Relaxed structures from a DFT study of Al at the coincidence interface of Cu(111) with Mo(110)

They can include metastable forms and reference structures, such as a clean host or a free molecule. Learned potentials proposed many of the starting structures, and made any amorphous part.

A periodic cell (AlCu119Mo64), relaxed in r2SCAN with the first 36 atoms held:
184
Lattice="0 8.7579 0 -12.641 0 0 0 0.8356 21.565" pbc="T T T"
Mo -6.315 2.21 18.606
Mo -3.156 2.21 18.606
Mo -12.635 2.297 18.583
Mo -9.477 2.297 18.583
Mo -7.895 4.444 18.608
Mo -4.735 4.381 18.596
Mo -1.576 4.444 18.608
Mo -11.056 4.502 18.569
Mo -6.315 6.589 18.606
Mo -3.156 6.589 18.606
Mo -12.635 6.676 18.583
Mo -9.477 6.676 18.583
Mo -7.895 8.823 18.608
Mo -4.735 8.76 18.596
Mo -1.576 8.823 18.608
Mo -11.056 8.881 18.569
Cu -12.337 0.943 20.82
Cu -9.775 0.943 20.82
Cu -4.735 1.408 20.832
Cu -11.056 3.079 20.787
Cu -12.337 5.322 20.82
Cu -9.775 5.322 20.82
Cu -4.735 5.787 20.832
Cu -11.056 7.458 20.787
Cu -7.267 1.236 20.907
Cu -2.204 1.236 20.907
Cu -8.517 3.266 20.888
Cu -0.954 3.266 20.888
Cu -6.01 3.55 20.863
Cu -3.46 3.55 20.863
Cu -7.267 5.615 20.907
Cu -2.204 5.615 20.907
Cu -8.517 7.645 20.888
Cu -0.954 7.645 20.888
Cu -6.01 7.929 20.863
Cu -3.46 7.929 20.863
Cu -12.314 1.746 1.343
Cu -9.773 1.746 1.345
Cu -11.044 3.92 1.327
Cu -12.313 6.125 1.341
Cu -9.773 6.125 1.343
Cu -11.043 8.299 1.327
Cu -7.226 1.847 1.4
Cu -2.22 1.846 1.4
Cu -4.723 1.898 1.388
Cu -8.498 3.981 1.375
Cu -0.948 3.981 1.374
Cu -5.97 4.075 1.397
Cu -3.477 4.074 1.398
Cu -7.226 6.227 1.399
Cu -2.22 6.226 1.4
Cu -4.723 6.277 1.388
Cu -8.496 8.36 1.375
Cu -0.948 8.359 1.375
Cu -5.969 8.454 1.397
Cu -3.476 8.452 1.4
Cu -11.032 1.061 3.397
Cu -8.498 1.089 3.427
Cu -0.924 1.086 3.429
Cu -12.297 3.257 3.403
Cu -9.768 3.259 3.404
Cu -11.03 5.441 3.394
Cu -8.499 5.468 3.426
Cu -0.923 5.466 3.425
Cu -12.296 7.635 3.404
Cu -9.766 7.639 3.402
Cu -5.966 1.125 3.469
Cu -3.454 1.123 3.471
Cu -7.231 3.3 3.454
Cu -4.712 3.318 3.471
Cu -2.191 3.299 3.452
Cu -5.969 5.504 3.468
Cu -3.454 5.504 3.469
Cu -7.23 7.68 3.453
Cu -4.71 7.697 3.475
Cu -2.191 7.677 3.458
Cu -12.273 0.343 5.47
Cu -9.758 0.347 5.473
Cu -7.228 0.38 5.513
Cu -4.694 0.405 5.544
Cu -2.162 0.38 5.515
Cu -11.016 2.53 5.467
Cu -8.497 2.548 5.488
Cu -5.961 2.587 5.535
Cu -3.431 2.589 5.527
Cu -0.896 2.55 5.484
Cu -12.269 4.725 5.463
Cu -9.757 4.725 5.471
Cu -7.231 4.758 5.511
Cu -4.699 4.786 5.537
Cu -2.162 4.762 5.506
Cu -11.01 6.911 5.463
Cu -8.495 6.928 5.486
Cu -0.894 6.928 5.486
Cu -5.96 6.966 5.536
Cu -3.431 6.967 5.537
Cu -12.243 1.774 7.538
Cu -10.994 3.951 7.55
Cu -8.499 3.992 7.546
Cu -0.856 4.015 7.533
Cu -9.749 6.15 7.548
Cu -12.237 6.165 7.528
Cu -8.499 8.372 7.546
Cu -0.866 8.386 7.545
Cu -9.752 1.77 7.551
Cu -7.232 1.855 7.566
Cu -4.688 1.921 7.61
Cu -2.143 1.868 7.564
Cu -5.961 4.095 7.59
Cu -3.423 4.101 7.583
Cu -7.233 6.235 7.564
Cu -4.687 6.3 7.614
Cu -2.139 6.251 7.567
Cu -10.994 8.331 7.551
Cu -5.958 8.47 7.593
Cu -3.416 8.474 7.599
Cu -8.457 1.033 9.614
Cu -0.89 1.095 9.61
Cu -12.255 3.157 9.636
Cu -7.206 3.376 9.618
Al -2.127 3.453 9.627
Cu -8.456 5.414 9.614
Cu -0.858 5.51 9.589
Cu -12.258 7.554 9.632
Cu -7.206 7.755 9.618
Cu -2.137 7.817 9.631
Cu -10.996 0.909 9.677
Cu -5.952 1.325 9.678
Cu -3.406 1.345 9.689
Cu -9.713 3.117 9.662
Cu -4.686 3.584 9.715
Cu -10.989 5.283 9.671
Cu -5.952 5.702 9.674
Cu -3.391 5.744 9.706
Cu -9.717 7.497 9.661
Cu -4.683 7.954 9.716
Mo -7.894 2.245 11.905
Mo -4.735 2.18 11.948
Mo -1.575 2.222 11.937
Mo -11.058 2.292 11.921
Mo -6.318 4.396 11.927
Mo -9.484 4.473 11.909
Mo -0.009 4.466 11.901
Mo -7.9 6.623 11.907
Mo -4.748 6.569 11.946
Mo -1.581 6.609 11.907
Mo -11.057 6.671 11.914
Mo -12.631 8.831 11.908
Mo -6.319 8.773 11.927
Mo -3.162 8.759 11.933
Mo -9.476 8.852 11.912
Mo -3.18 4.386 11.962
Mo -6.32 2.223 14.144
Mo -12.636 2.26 14.136
Mo -9.478 2.268 14.129
Mo -7.9 4.435 14.135
Mo -1.575 4.431 14.146
Mo -11.061 4.464 14.126
Mo -12.64 6.641 14.129
Mo -9.478 6.646 14.13
Mo -6.321 6.603 14.146
Mo -11.058 8.841 14.13
Mo -7.898 8.814 14.136
Mo -1.578 8.803 14.14
Mo -3.161 2.212 14.159
Mo -4.741 4.403 14.156
Mo -3.158 6.6 14.152
Mo -4.739 8.779 14.152
Mo -7.896 2.249 16.38
Mo -4.736 2.215 16.388
Mo -1.575 2.247 16.383
Mo -11.055 2.282 16.365
Mo -6.318 4.416 16.386
Mo -3.155 4.415 16.39
Mo -12.637 4.461 16.371
Mo -9.475 4.462 16.37
Mo -7.896 6.629 16.38
Mo -4.736 6.595 16.389
Mo -1.574 6.628 16.384
Mo -11.056 6.66 16.365
Mo -12.636 8.839 16.372
Mo -9.474 8.841 16.37
Mo -6.317 8.795 16.384
Mo -3.154 8.792 16.391

A periodic cell (AlCu119Mo64), relaxed in r2SCAN with the first 36 atoms held:
184
Lattice="0 8.7579 0 -12.641 0 0 0 0.8356 21.565" pbc="T T T"
Mo -6.315 2.21 18.606
Mo -3.156 2.21 18.606
Mo -12.635 2.297 18.583
Mo -9.477 2.297 18.583
Mo -7.895 4.444 18.608
Mo -4.735 4.381 18.596
Mo -1.576 4.444 18.608
Mo -11.056 4.502 18.569
Mo -6.315 6.589 18.606
Mo -3.156 6.589 18.606
Mo -12.635 6.676 18.583
Mo -9.477 6.676 18.583
Mo -7.895 8.823 18.608
Mo -4.735 8.76 18.596
Mo -1.576 8.823 18.608
Mo -11.056 8.881 18.569
Cu -12.337 0.943 20.82
Cu -9.775 0.943 20.82
Cu -4.735 1.408 20.832
Cu -11.056 3.079 20.787
Cu -12.337 5.322 20.82
Cu -9.775 5.322 20.82
Cu -4.735 5.787 20.832
Cu -11.056 7.458 20.787
Cu -7.267 1.236 20.907
Cu -2.204 1.236 20.907
Cu -8.517 3.266 20.888
Cu -0.954 3.266 20.888
Cu -6.01 3.55 20.863
Cu -3.46 3.55 20.863
Cu -7.267 5.615 20.907
Cu -2.204 5.615 20.907
Cu -8.517 7.645 20.888
Cu -0.954 7.645 20.888
Cu -6.01 7.929 20.863
Cu -3.46 7.929 20.863
Cu -12.329 1.741 1.341
Cu -9.79 1.742 1.345
Cu -11.059 3.916 1.326
Cu -12.329 6.119 1.343
Cu -9.789 6.121 1.346
Cu -11.059 8.294 1.327
Cu -7.244 1.844 1.403
Cu -2.238 1.841 1.396
Cu -4.742 1.894 1.387
Cu -8.514 3.978 1.376
Cu -0.965 3.975 1.372
Cu -5.988 4.071 1.4
Cu -3.495 4.07 1.397
Cu -7.244 6.223 1.403
Cu -2.237 6.22 1.398
Cu -4.741 6.273 1.388
Cu -8.515 8.357 1.378
Cu -5.988 8.45 1.401
Cu -3.495 8.448 1.397
Cu -0.965 8.353 1.371
Cu -11.065 1.053 3.396
Cu -8.533 1.082 3.43
Cu -0.956 1.076 3.419
Cu -12.328 3.249 3.401
Cu -9.799 3.253 3.403
Cu -2.225 3.289 3.449
Cu -11.064 5.431 3.398
Cu -8.532 5.462 3.43
Cu -0.956 5.454 3.425
Cu -12.329 7.626 3.403
Cu -9.801 7.63 3.408
Cu -2.223 7.667 3.45
Cu -6.002 1.118 3.472
Cu -3.489 1.116 3.465
Cu -7.265 3.294 3.457
Cu -4.746 3.311 3.471
Cu -6 5.498 3.471
Cu -3.487 5.495 3.469
Cu -7.265 7.673 3.458
Cu -4.743 7.689 3.473
Cu -12.323 0.33 5.466
Cu -9.811 0.335 5.475
Cu -7.28 0.374 5.518
Cu -4.745 0.397 5.54
Cu -2.21 0.366 5.497
Cu -11.063 2.519 5.464
Cu -8.546 2.542 5.49
Cu -0.942 2.533 5.474
Cu -6.011 2.582 5.536
Cu -3.482 2.577 5.525
Cu -12.32 4.709 5.473
Cu -9.807 4.715 5.474
Cu -2.21 4.741 5.506
Cu -7.276 4.755 5.515
Cu -4.743 4.775 5.542
Cu -11.067 6.896 5.472
Cu -8.546 6.92 5.492
Cu -0.942 6.907 5.481
Cu -6.009 6.96 5.536
Cu -3.477 6.956 5.532
Cu -12.309 1.758 7.536
Cu -9.818 1.762 7.546
Cu -2.207 1.843 7.544
Cu -8.56 3.994 7.545
Cu -0.929 3.978 7.538
Cu -9.819 6.14 7.548
Cu -0.935 8.346 7.531
Cu -8.564 8.371 7.548
Cu -7.293 1.859 7.57
Cu -4.754 1.914 7.605
Cu -11.063 3.937 7.556
Cu -6.019 4.092 7.596
Cu -3.478 4.074 7.592
Cu -12.315 6.131 7.556
Cu -7.292 6.239 7.57
Cu -2.203 6.208 7.556
Cu -4.749 6.29 7.607
Cu -11.066 8.31 7.558
Cu -6.02 8.47 7.596
Cu -3.481 8.46 7.588
Al -0.978 1.02 9.607
Cu -8.53 1.064 9.608
Cu -9.788 3.13 9.647
Cu -7.282 3.41 9.626
Cu -2.219 3.372 9.622
Cu -8.532 5.445 9.607
Cu -0.977 5.41 9.61
Cu -9.792 7.51 9.649
Cu -2.248 7.717 9.601
Cu -7.283 7.786 9.627
Cu -11.057 0.888 9.684
Cu -6.028 1.342 9.691
Cu -3.492 1.318 9.672
Cu -12.34 3.129 9.651
Cu -4.752 3.56 9.712
Cu -11.065 5.273 9.683
Cu -6.025 5.719 9.69
Cu -3.492 5.674 9.669
Cu -12.362 7.486 9.674
Cu -4.757 7.947 9.711
Mo -7.881 2.234 11.906
Mo -4.716 2.187 11.949
Mo -11.04 2.301 11.922
Mo -1.559 2.253 11.934
Mo -6.298 4.384 11.932
Mo -3.142 4.403 11.928
Mo -12.615 4.476 11.91
Mo -9.456 4.464 11.908
Mo -7.874 6.612 11.908
Mo -4.716 6.566 11.943
Mo -1.552 6.625 11.905
Mo -11.027 6.669 11.921
Mo -9.456 8.841 11.911
Mo -6.291 8.764 11.93
Mo -3.125 8.767 11.924
Mo -12.596 8.851 11.943
Mo -6.304 2.22 14.144
Mo -12.621 2.273 14.143
Mo -9.463 2.266 14.13
Mo -7.883 4.432 14.137
Mo -1.563 4.441 14.139
Mo -11.044 4.467 14.132
Mo -12.625 6.645 14.136
Mo -9.461 6.643 14.133
Mo -6.304 6.599 14.145
Mo -3.142 6.603 14.145
Mo -11.041 8.844 14.137
Mo -7.883 8.811 14.135
Mo -4.721 8.781 14.147
Mo -1.567 8.811 14.147
Mo -3.146 2.227 14.151
Mo -4.723 4.404 14.151
Mo -7.887 2.248 16.38
Mo -4.727 2.216 16.386
Mo -11.048 2.284 16.367
Mo -1.567 2.253 16.383
Mo -6.308 4.415 16.385
Mo -3.146 4.418 16.388
Mo -12.628 4.466 16.374
Mo -9.465 4.462 16.371
Mo -7.886 6.627 16.38
Mo -4.727 6.595 16.386
Mo -1.566 6.63 16.384
Mo -11.046 6.661 16.368
Mo -12.629 8.842 16.373
Mo -9.464 8.841 16.371
Mo -6.307 8.794 16.385
Mo -3.146 8.796 16.387

A periodic cell (AlCu119Mo64), relaxed in r2SCAN with the first 36 atoms held:
184
Lattice="0 8.7579 0 -12.641 0 0 0 0.8356 21.565" pbc="T T T"
Mo -6.315 2.21 18.606
Mo -3.156 2.21 18.606
Mo -12.635 2.297 18.583
Mo -9.477 2.297 18.583
Mo -7.895 4.444 18.608
Mo -4.735 4.381 18.596
Mo -1.576 4.444 18.608
Mo -11.056 4.502 18.569
Mo -6.315 6.589 18.606
Mo -3.156 6.589 18.606
Mo -12.635 6.676 18.583
Mo -9.477 6.676 18.583
Mo -7.895 8.823 18.608
Mo -4.735 8.76 18.596
Mo -1.576 8.823 18.608
Mo -11.056 8.881 18.569
Cu -12.337 0.943 20.82
Cu -9.775 0.943 20.82
Cu -4.735 1.408 20.832
Cu -11.056 3.079 20.787
Cu -12.337 5.322 20.82
Cu -9.775 5.322 20.82
Cu -4.735 5.787 20.832
Cu -11.056 7.458 20.787
Cu -7.267 1.236 20.907
Cu -2.204 1.236 20.907
Cu -8.517 3.266 20.888
Cu -0.954 3.266 20.888
Cu -6.01 3.55 20.863
Cu -3.46 3.55 20.863
Cu -7.267 5.615 20.907
Cu -2.204 5.615 20.907
Cu -8.517 7.645 20.888
Cu -0.954 7.645 20.888
Cu -6.01 7.929 20.863
Cu -3.46 7.929 20.863
Cu -12.325 1.737 1.339
Cu -9.784 1.739 1.344
Cu -11.054 3.912 1.325
Cu -12.324 6.115 1.342
Cu -9.784 6.118 1.345
Cu -11.055 8.291 1.326
Cu -7.238 1.841 1.402
Cu -2.233 1.84 1.399
Cu -4.736 1.892 1.39
Cu -8.508 3.976 1.375
Cu -0.96 3.973 1.373
Cu -5.982 4.069 1.4
Cu -3.49 4.069 1.398
Cu -7.238 6.221 1.402
Cu -2.231 6.218 1.401
Cu -4.735 6.272 1.39
Cu -8.51 8.353 1.379
Cu -5.982 8.448 1.401
Cu -3.488 8.447 1.401
Cu -0.96 8.351 1.374
Cu -11.056 1.046 3.393
Cu -8.523 1.077 3.429
Cu -0.947 1.072 3.422
Cu -12.319 3.242 3.4
Cu -9.787 3.247 3.401
Cu -11.054 5.423 3.398
Cu -0.946 5.448 3.429
Cu -8.522 5.457 3.429
Cu -12.319 7.616 3.402
Cu -9.793 7.623 3.407
Cu -5.992 1.114 3.473
Cu -3.477 1.113 3.472
Cu -7.254 3.29 3.455
Cu -4.735 3.308 3.474
Cu -2.217 3.287 3.451
Cu -5.99 5.495 3.47
Cu -3.477 5.493 3.472
Cu -7.255 7.669 3.458
Cu -4.733 7.687 3.476
Cu -2.212 7.664 3.458
Cu -12.308 0.315 5.463
Cu -9.792 0.324 5.473
Cu -7.266 0.368 5.518
Cu -4.731 0.394 5.545
Cu -2.2 0.362 5.512
Cu -11.044 2.514 5.461
Cu -8.527 2.536 5.487
Cu -0.936 2.532 5.475
Cu -5.996 2.576 5.537
Cu -3.469 2.577 5.534
Cu -12.306 4.703 5.472
Cu -9.79 4.706 5.474
Cu -7.261 4.748 5.513
Cu -2.2 4.743 5.513
Cu -4.732 4.774 5.542
Cu -11.051 6.884 5.473
Cu -8.532 6.911 5.491
Cu -0.929 6.902 5.489
Cu -5.996 6.957 5.537
Cu -3.465 6.953 5.538
Cu -9.785 1.752 7.549
Cu -8.54 3.981 7.545
Cu -0.92 3.986 7.55
Cu -0.923 8.342 7.549
Cu -8.541 8.357 7.55
Al -12.298 1.75 7.559
Cu -7.269 1.847 7.569
Cu -2.201 1.843 7.57
Cu -4.738 1.907 7.611
Cu -11.042 3.938 7.565
Cu -6.001 4.084 7.596
Cu -3.467 4.078 7.595
Cu -12.299 6.129 7.557
Cu -9.797 6.13 7.552
Cu -7.275 6.226 7.569
Cu -2.192 6.218 7.57
Cu -4.734 6.286 7.611
Cu -11.043 8.295 7.565
Cu -6.002 8.459 7.598
Cu -3.469 8.458 7.599
Cu -8.509 1.044 9.612
Cu -0.968 1.029 9.626
Cu -7.26 3.392 9.623
Cu -2.211 3.384 9.627
Cu -8.512 5.426 9.609
Cu -0.958 5.418 9.618
Cu -7.258 7.769 9.626
Cu -2.214 7.755 9.621
Cu -11.052 0.872 9.702
Cu -6.005 1.332 9.689
Cu -3.466 1.324 9.684
Cu -12.34 3.115 9.681
Cu -9.768 3.116 9.66
Cu -4.732 3.569 9.717
Cu -11.055 5.259 9.693
Cu -6.005 5.709 9.687
Cu -3.464 5.701 9.682
Cu -12.339 7.485 9.67
Cu -9.77 7.493 9.659
Cu -4.735 7.949 9.719
Mo -7.886 2.235 11.907
Mo -4.722 2.183 11.946
Mo -1.555 2.247 11.912
Mo -11.041 2.299 11.928
Mo -6.304 4.385 11.93
Mo -3.141 4.392 11.932
Mo -12.622 4.478 11.924
Mo -9.465 4.468 11.912
Mo -7.885 6.613 11.906
Mo -4.723 6.563 11.946
Mo -1.56 6.625 11.909
Mo -11.041 6.678 11.923
Mo -9.463 8.847 11.915
Mo -6.303 8.765 11.932
Mo -3.139 8.77 11.93
Mo -12.618 8.853 11.919
Mo -6.309 2.22 14.145
Mo -3.148 2.223 14.146
Mo -12.63 2.27 14.134
Mo -9.466 2.268 14.134
Mo -7.888 4.433 14.136
Mo -4.728 4.401 14.149
Mo -1.569 4.438 14.139
Mo -11.048 4.47 14.134
Mo -9.467 6.646 14.133
Mo -6.309 6.599 14.144
Mo -3.148 6.602 14.146
Mo -12.63 6.651 14.135
Mo -11.047 8.847 14.134
Mo -7.887 8.812 14.137
Mo -1.568 8.815 14.137
Mo -4.729 8.78 14.15
Mo -7.889 2.249 16.38
Mo -4.73 2.216 16.386
Mo -11.05 2.284 16.367
Mo -1.57 2.252 16.381
Mo -6.31 4.415 16.384
Mo -3.148 4.417 16.386
Mo -12.631 4.465 16.372
Mo -9.468 4.464 16.372
Mo -7.889 6.628 16.38
Mo -4.729 6.594 16.386
Mo -1.569 6.631 16.382
Mo -11.049 6.664 16.368
Mo -12.631 8.844 16.372
Mo -9.468 8.842 16.371
Mo -6.311 8.794 16.384
Mo -3.149 8.796 16.386

A periodic cell (Cu120Mo64), relaxed in r2SCAN with the first 36 atoms held:
184
Lattice="0 8.7579 0 -12.641 0 0 0 0.8356 21.565" pbc="T T T"
Mo -6.315 2.21 18.606
Mo -3.156 2.21 18.606
Mo -12.635 2.297 18.583
Mo -9.477 2.297 18.583
Mo -7.895 4.444 18.608
Mo -4.735 4.381 18.596
Mo -1.576 4.444 18.608
Mo -11.056 4.502 18.569
Mo -6.315 6.589 18.606
Mo -3.156 6.589 18.606
Mo -12.635 6.676 18.583
Mo -9.477 6.676 18.583
Mo -7.895 8.823 18.608
Mo -4.735 8.76 18.596
Mo -1.576 8.823 18.608
Mo -11.056 8.881 18.569
Cu -12.337 0.943 20.82
Cu -9.775 0.943 20.82
Cu -4.735 1.408 20.832
Cu -11.056 3.079 20.787
Cu -12.337 5.322 20.82
Cu -9.775 5.322 20.82
Cu -4.735 5.787 20.832
Cu -11.056 7.458 20.787
Cu -7.267 1.236 20.907
Cu -2.204 1.236 20.907
Cu -8.517 3.266 20.888
Cu -0.954 3.266 20.888
Cu -6.01 3.55 20.863
Cu -3.46 3.55 20.863
Cu -7.267 5.615 20.907
Cu -2.204 5.615 20.907
Cu -8.517 7.645 20.888
Cu -0.954 7.645 20.888
Cu -6.01 7.929 20.863
Cu -3.46 7.929 20.863
Cu -12.324 1.743 1.345
Cu -9.784 1.743 1.347
Cu -11.054 3.918 1.329
Cu -12.324 6.122 1.345
Cu -9.784 6.122 1.346
Cu -11.054 8.297 1.329
Cu -7.237 1.844 1.403
Cu -2.231 1.844 1.402
Cu -4.735 1.895 1.391
Cu -8.509 3.978 1.378
Cu -0.959 3.978 1.376
Cu -5.981 4.072 1.401
Cu -3.488 4.071 1.401
Cu -7.237 6.223 1.403
Cu -2.231 6.223 1.402
Cu -4.735 6.274 1.391
Cu -8.508 8.357 1.378
Cu -0.959 8.357 1.376
Cu -5.981 8.451 1.401
Cu -3.488 8.45 1.401
Cu -11.053 1.055 3.401
Cu -8.521 1.082 3.431
Cu -0.944 1.081 3.432
Cu -12.317 3.252 3.409
Cu -9.789 3.252 3.408
Cu -11.053 5.434 3.401
Cu -8.521 5.461 3.431
Cu -0.944 5.46 3.432
Cu -12.318 7.63 3.409
Cu -9.789 7.631 3.408
Cu -5.989 1.119 3.473
Cu -3.475 1.119 3.474
Cu -7.252 3.294 3.458
Cu -4.732 3.313 3.477
Cu -2.212 3.293 3.459
Cu -5.989 5.498 3.473
Cu -3.475 5.498 3.474
Cu -7.252 7.673 3.458
Cu -4.732 7.692 3.477
Cu -2.212 7.672 3.459
Cu -12.304 0.337 5.476
Cu -9.791 0.336 5.477
Cu -7.261 0.374 5.517
Cu -4.726 0.401 5.546
Cu -2.192 0.375 5.517
Cu -11.048 2.522 5.474
Cu -8.529 2.54 5.491
Cu -0.925 2.541 5.491
Cu -5.992 2.582 5.539
Cu -3.461 2.583 5.539
Cu -12.304 4.716 5.477
Cu -9.792 4.715 5.477
Cu -7.261 4.752 5.517
Cu -4.726 4.78 5.546
Cu -2.192 4.754 5.517
Cu -11.048 6.901 5.474
Cu -8.529 6.919 5.491
Cu -0.925 6.92 5.491
Cu -5.992 6.961 5.539
Cu -3.461 6.962 5.539
Cu -8.542 3.99 7.547
Cu -0.907 3.99 7.549
Cu -8.542 8.369 7.547
Cu -0.907 8.369 7.549
Cu -12.292 1.763 7.553
Cu -9.798 1.763 7.551
Cu -7.271 1.856 7.569
Cu -4.725 1.917 7.613
Cu -2.179 1.856 7.571
Cu -11.045 3.939 7.563
Cu -5.995 4.092 7.598
Cu -3.455 4.091 7.599
Cu -12.292 6.142 7.553
Cu -9.798 6.142 7.551
Cu -7.271 6.235 7.569
Cu -2.179 6.235 7.571
Cu -4.725 6.297 7.614
Cu -11.045 8.318 7.563
Cu -5.996 8.47 7.598
Cu -3.455 8.47 7.599
Cu -8.506 1.055 9.608
Cu -0.943 1.053 9.611
Cu -7.255 3.401 9.623
Cu -2.193 3.4 9.623
Cu -8.506 5.434 9.608
Cu -0.942 5.432 9.611
Cu -7.254 7.779 9.623
Cu -2.193 7.778 9.623
Cu -11.045 0.887 9.686
Cu -5.998 1.341 9.687
Cu -3.448 1.341 9.686
Cu -12.325 3.122 9.658
Cu -9.765 3.123 9.655
Cu -4.722 3.583 9.719
Cu -11.045 5.266 9.686
Cu -5.998 5.721 9.687
Cu -3.448 5.721 9.686
Cu -12.325 7.501 9.658
Cu -9.765 7.502 9.655
Cu -4.722 7.963 9.719
Mo -7.884 2.239 11.905
Mo -4.724 2.186 11.944
Mo -1.561 2.244 11.907
Mo -11.042 2.298 11.92
Mo -6.304 4.389 11.929
Mo -3.143 4.392 11.93
Mo -12.621 4.474 11.911
Mo -9.463 4.471 11.909
Mo -7.884 6.618 11.905
Mo -4.724 6.566 11.944
Mo -1.561 6.622 11.907
Mo -11.042 6.678 11.92
Mo -9.463 8.85 11.909
Mo -6.304 8.768 11.929
Mo -3.144 8.771 11.929
Mo -12.621 8.852 11.911
Mo -6.31 2.222 14.143
Mo -3.148 2.222 14.144
Mo -12.631 2.269 14.13
Mo -9.467 2.269 14.13
Mo -7.888 4.435 14.135
Mo -4.729 4.402 14.148
Mo -1.569 4.435 14.134
Mo -11.049 4.468 14.129
Mo -12.63 6.648 14.13
Mo -9.468 6.648 14.13
Mo -6.31 6.601 14.143
Mo -3.148 6.601 14.144
Mo -11.049 8.848 14.129
Mo -7.888 8.814 14.134
Mo -4.729 8.781 14.148
Mo -1.569 8.814 14.134
Mo -7.89 2.25 16.379
Mo -4.73 2.216 16.385
Mo -11.05 2.284 16.366
Mo -1.57 2.251 16.38
Mo -6.311 4.415 16.384
Mo -3.149 4.416 16.385
Mo -12.632 4.464 16.37
Mo -9.469 4.463 16.37
Mo -7.89 6.629 16.379
Mo -4.73 6.595 16.385
Mo -1.57 6.63 16.38
Mo -11.05 6.663 16.365
Mo -12.632 8.843 16.369
Mo -9.469 8.842 16.37
Mo -6.311 8.794 16.384
Mo -3.149 8.795 16.385
